Relaxed structures from a DFT study of interstitial Li at the coherent twin boundary on (111) in BN (F-43m)

They can include metastable forms and reference structures, such as a clean host or a free molecule. Learned potentials proposed many of the starting structures, and made any amorphous part.

A guest at one site (B192LiN192, charge +1), relaxed in r2SCAN:
385
Lattice="7.6573 -4.4209 0 0 8.8419 0 0 0 33.382" pbc="T T T"
N 6.381 -2.211 1.539
N 0.001 0 1.538
N 2.553 -0.001 1.538
N 5.104 0 1.538
N 1.276 2.21 1.538
N 3.829 2.21 1.538
N 6.382 2.21 1.539
N -0.001 4.421 1.539
N 2.553 4.419 1.538
N 5.106 4.421 1.539
N 1.276 6.63 1.539
N 3.829 6.63 1.539
B 7.656 -2.947 2.047
B 3.829 -0.739 2.047
B 6.379 -0.736 2.048
B 2.553 1.473 2.047
B 5.106 1.474 2.047
B 1.275 3.684 2.047
B 3.83 3.684 2.047
B 6.384 3.685 2.048
B 2.553 5.891 2.048
B 1.276 8.103 2.047
B 5.105 -2.948 2.05
B 0 5.894 2.05
N 5.105 -2.948 3.627
N 7.656 -2.946 3.624
N 3.828 -0.74 3.624
N 6.377 -0.735 3.623
N 2.553 1.473 3.626
N 5.107 1.475 3.624
N 1.274 3.684 3.624
N 3.831 3.684 3.624
N 6.386 3.686 3.623
N 0 5.894 3.627
N 2.553 5.889 3.623
N 1.277 8.102 3.624
B 6.38 -3.683 4.14
B 5.104 -1.476 4.14
B 7.647 -1.468 4.122
B 1.273 0.734 4.127
B 3.832 0.734 4.127
B 6.382 0.738 4.14
B 2.553 2.951 4.127
B 5.115 2.953 4.122
B 1.274 5.157 4.14
B 3.831 5.157 4.14
B 0.001 7.366 4.14
B 2.553 7.356 4.122
N 6.382 -3.68 5.717
N 5.1 -1.476 5.717
N 7.624 -1.455 5.702
N 1.262 0.728 5.704
N 3.843 0.728 5.704
N 6.381 0.741 5.717
N 2.553 2.963 5.704
N 5.139 2.966 5.702
N 1.272 5.154 5.717
N 3.833 5.154 5.717
N 2.553 7.329 5.702
N 0.005 7.366 5.717
B 6.362 -2.212 6.241
B 2.553 -0.122 6.193
B 5.116 -0.007 6.241
B 7.649 0.016 6.241
B 6.4 2.209 6.241
B 1.171 2.271 6.193
B 3.934 2.271 6.193
B 2.553 4.433 6.241
B 5.114 4.437 6.241
B 7.647 4.414 6.241
B 1.266 6.615 6.241
B 3.839 6.615 6.241
Li 2.553 1.473 6.769
N 6.378 -2.21 7.804
N 0 0 7.805
N 2.553 -0.019 7.816
N 5.105 0 7.805
N 7.655 0.002 7.804
N 1.26 2.219 7.816
N 3.845 2.219 7.816
N 6.385 2.211 7.804
N 2.553 4.42 7.805
N 5.108 4.423 7.804
N 1.276 6.628 7.804
N 3.83 6.628 7.804
B 7.643 -2.95 8.343
B 5.105 -2.948 8.339
B 3.838 -0.748 8.343
B 6.381 -0.737 8.338
B 5.119 1.471 8.343
B 1.271 3.697 8.343
B 3.834 3.697 8.343
B 6.381 3.684 8.338
B 0 5.894 8.339
B 2.553 5.894 8.338
B 1.267 8.094 8.343
B 2.553 1.473 8.467
N 5.105 -2.948 9.906
N 7.656 -2.948 9.909
N 3.829 -0.739 9.909
N 6.381 -0.737 9.906
N 2.553 1.473 9.946
N 5.107 1.473 9.909
N 1.275 3.685 9.909
N 3.83 3.685 9.909
N 6.382 3.684 9.906
N 0 5.894 9.906
N 2.553 5.893 9.906
N 1.276 8.103 9.909
B 6.378 -2.21 10.44
B 5.107 -0.002 10.441
B 7.655 0.001 10.44
B 6.384 2.211 10.44
B 2.553 4.423 10.441
B 5.108 4.422 10.44
B 7.656 4.419 10.441
B 1.276 6.628 10.44
B 3.829 6.628 10.44
B 2.553 -0.017 10.455
B 1.262 2.218 10.455
B 3.843 2.218 10.455
N 6.38 -2.21 11.991
N 0 -0.001 11.991
N 2.553 -0.004 11.996
N 5.105 -0.001 11.991
N 7.656 0 11.991
N 1.273 2.212 11.996
N 3.832 2.212 11.996
N 6.382 2.211 11.991
N 2.553 4.42 11.991
N 5.106 4.421 11.991
N 1.276 6.63 11.991
N 3.829 6.63 11.991
B 6.381 -3.684 12.52
B 5.105 -1.475 12.52
B 7.654 -1.472 12.523
B 1.274 0.735 12.523
B 3.831 0.735 12.523
B 6.381 0.737 12.52
B 2.553 2.949 12.523
B 5.108 2.949 12.523
B 1.276 5.157 12.52
B 3.829 5.157 12.52
B 0.001 7.367 12.52
B 2.553 7.364 12.523
N 6.381 -3.684 14.072
N 5.105 -1.474 14.072
N 7.656 -1.474 14.074
N 1.276 0.736 14.073
N 3.829 0.736 14.073
N 6.381 0.737 14.072
N 2.553 2.947 14.073
N 5.106 2.947 14.074
N 1.276 5.157 14.072
N 3.829 5.157 14.072
N 0 7.368 14.072
N 2.553 7.366 14.074
B 5.105 -2.948 14.6
B 3.829 -0.738 14.6
B 6.381 -0.737 14.6
B 0 1.473 14.6
B 2.553 1.473 14.6
B 5.106 1.473 14.6
B 1.276 3.684 14.6
B 3.829 3.684 14.6
B 6.382 3.684 14.6
B 0 5.894 14.6
B 2.553 5.893 14.6
B 1.276 8.104 14.6
N 5.105 -2.948 16.153
N 1.276 -0.738 16.154
N 3.829 -0.738 16.154
N 6.381 -0.737 16.154
N 0 1.473 16.154
N 2.553 1.473 16.153
N 5.105 1.473 16.154
N 1.276 3.684 16.154
N 3.829 3.684 16.154
N 6.382 3.684 16.154
N 0 5.894 16.153
N 2.553 5.894 16.154
B 3.829 -2.211 16.679
B 6.381 -2.211 16.679
B 0 -0.001 16.679
B 2.553 -0.001 16.679
B 5.105 -0.001 16.679
B 1.276 2.21 16.679
B 3.829 2.21 16.679
B 6.381 2.21 16.679
B 0 4.42 16.679
B 2.553 4.42 16.679
B 5.105 4.42 16.679
B 1.276 6.631 16.679
N 3.829 -2.211 18.235
N 6.381 -2.211 18.235
N 0 -0.001 18.235
N 2.553 -0.001 18.235
N 5.105 -0.001 18.235
N 1.276 2.21 18.235
N 3.829 2.21 18.235
N 6.381 2.21 18.235
N 0 4.42 18.235
N 2.553 4.42 18.235
N 5.105 4.42 18.235
N 1.276 6.631 18.235
B 6.381 -3.685 18.758
B 2.553 -1.474 18.758
B 5.105 -1.474 18.758
B 1.276 0.736 18.758
B 3.829 0.736 18.758
B 6.381 0.736 18.758
B 0 2.947 18.758
B 2.553 2.947 18.758
B 5.105 2.947 18.758
B 1.276 5.157 18.758
B 3.829 5.157 18.758
B 0 7.368 18.758
N 6.381 -3.685 20.316
N 2.553 -1.474 20.316
N 5.105 -1.474 20.316
N 1.276 0.736 20.316
N 3.829 0.736 20.316
N 6.381 0.736 20.316
N 0 2.947 20.316
N 2.553 2.947 20.316
N 5.105 2.947 20.316
N 1.276 5.157 20.316
N 3.829 5.157 20.316
N 0 7.368 20.316
B 5.105 -2.948 20.838
B 1.276 -0.737 20.838
B 3.829 -0.737 20.838
B 6.381 -0.737 20.838
B 0 1.473 20.838
B 2.553 1.473 20.838
B 5.105 1.473 20.838
B 1.276 3.683 20.838
B 3.829 3.683 20.838
B 6.381 3.684 20.838
B 0 5.894 20.838
B 2.553 5.894 20.838
N 5.105 -2.948 22.398
N 1.276 -0.737 22.398
N 3.829 -0.737 22.398
N 6.381 -0.737 22.398
N 0 1.473 22.398
N 2.553 1.473 22.398
N 5.105 1.473 22.398
N 1.276 3.683 22.398
N 3.829 3.683 22.398
N 6.381 3.683 22.398
N 0 5.894 22.398
N 2.553 5.894 22.398
B 3.829 -2.211 22.918
B 6.381 -2.211 22.918
B 0 -0.001 22.918
B 2.553 -0.001 22.918
B 5.105 -0.001 22.918
B 1.276 2.21 22.918
B 3.829 2.21 22.918
B 6.381 2.21 22.918
B 0 4.42 22.918
B 2.553 4.42 22.918
B 5.105 4.42 22.918
B 1.276 6.631 22.918
N 3.829 -2.211 24.48
N 6.381 -2.211 24.48
N 0 -0.001 24.48
N 2.553 -0.001 24.48
N 5.105 -0.001 24.48
N 1.276 2.21 24.48
N 3.829 2.21 24.48
N 6.381 2.21 24.48
N 0 4.42 24.48
N 2.553 4.42 24.48
N 5.105 4.42 24.48
N 1.276 6.631 24.48
B 6.381 -3.685 25.003
B 2.553 -1.474 25.003
B 5.105 -1.474 25.003
B 1.276 0.736 25.003
B 3.829 0.736 25.003
B 6.381 0.736 25.003
B 0 2.947 25.003
B 2.553 2.947 25.003
B 5.105 2.947 25.003
B 1.276 5.157 25.003
B 3.829 5.157 25.003
B 0 7.368 25.003
N 6.381 -3.685 26.58
N 2.553 -1.474 26.58
N 5.105 -1.474 26.58
N 1.276 0.736 26.58
N 3.829 0.736 26.58
N 6.381 0.736 26.58
N 0 2.947 26.58
N 2.553 2.947 26.58
N 5.105 2.947 26.58
N 1.276 5.157 26.58
N 3.829 5.157 26.58
N 0 7.368 26.58
B 3.829 -2.211 27.1
B 6.381 -2.211 27.1
B 0 -0.001 27.1
B 2.553 -0.001 27.1
B 5.105 -0.001 27.1
B 1.276 2.21 27.1
B 3.829 2.21 27.1
B 6.381 2.21 27.1
B 0 4.42 27.1
B 2.553 4.42 27.1
B 5.105 4.42 27.1
B 1.276 6.631 27.1
N 3.829 -2.211 28.665
N 6.381 -2.211 28.665
N 0 -0.001 28.665
N 2.553 -0.001 28.665
N 5.105 -0.001 28.665
N 1.276 2.21 28.665
N 3.829 2.21 28.665
N 6.381 2.21 28.665
N 0 4.42 28.665
N 2.553 4.42 28.665
N 5.105 4.42 28.665
N 1.276 6.631 28.665
B 5.105 -2.948 29.181
B 1.276 -0.737 29.181
B 3.829 -0.737 29.181
B 6.381 -0.737 29.181
B 0 1.473 29.181
B 2.553 1.473 29.18
B 5.105 1.473 29.181
B 1.276 3.684 29.181
B 3.829 3.684 29.181
B 6.381 3.684 29.181
B 0 5.894 29.181
B 2.553 5.894 29.181
N 5.105 -2.948 30.75
N 1.276 -0.737 30.75
N 3.829 -0.737 30.75
N 6.381 -0.737 30.75
N 0 1.473 30.75
N 2.553 1.473 30.75
N 5.105 1.473 30.75
N 1.276 3.684 30.75
N 3.829 3.684 30.75
N 6.381 3.684 30.75
N 0 5.894 30.75
N 2.553 5.894 30.75
B 6.381 -3.685 31.263
B 2.553 -1.474 31.263
B 5.105 -1.474 31.263
B 1.276 0.736 31.263
B 3.829 0.736 31.263
B 6.381 0.736 31.263
B 0 2.947 31.263
B 2.553 2.947 31.263
B 5.105 2.947 31.263
B 1.276 5.157 31.263
B 3.829 5.157 31.263
B 0 7.368 31.263
N 6.381 -3.685 32.835
N 2.553 -1.474 32.835
N 5.105 -1.474 32.835
N 1.277 0.736 32.834
N 3.829 0.736 32.834
N 6.381 0.736 32.835
N 0 2.947 32.835
N 2.553 2.947 32.834
N 5.105 2.947 32.835
N 1.276 5.157 32.835
N 3.829 5.157 32.835
N 0 7.368 32.835
B 3.829 -2.211 33.346
B 6.381 -2.211 33.346
B 0 0 33.346
B 2.553 -0.001 33.346
B 5.105 0 33.346
B 1.276 2.21 33.346
B 3.829 2.21 33.346
B 6.382 2.21 33.346
B 0 4.421 33.346
B 2.553 4.42 33.346
B 5.105 4.421 33.346
B 1.276 6.63 33.346
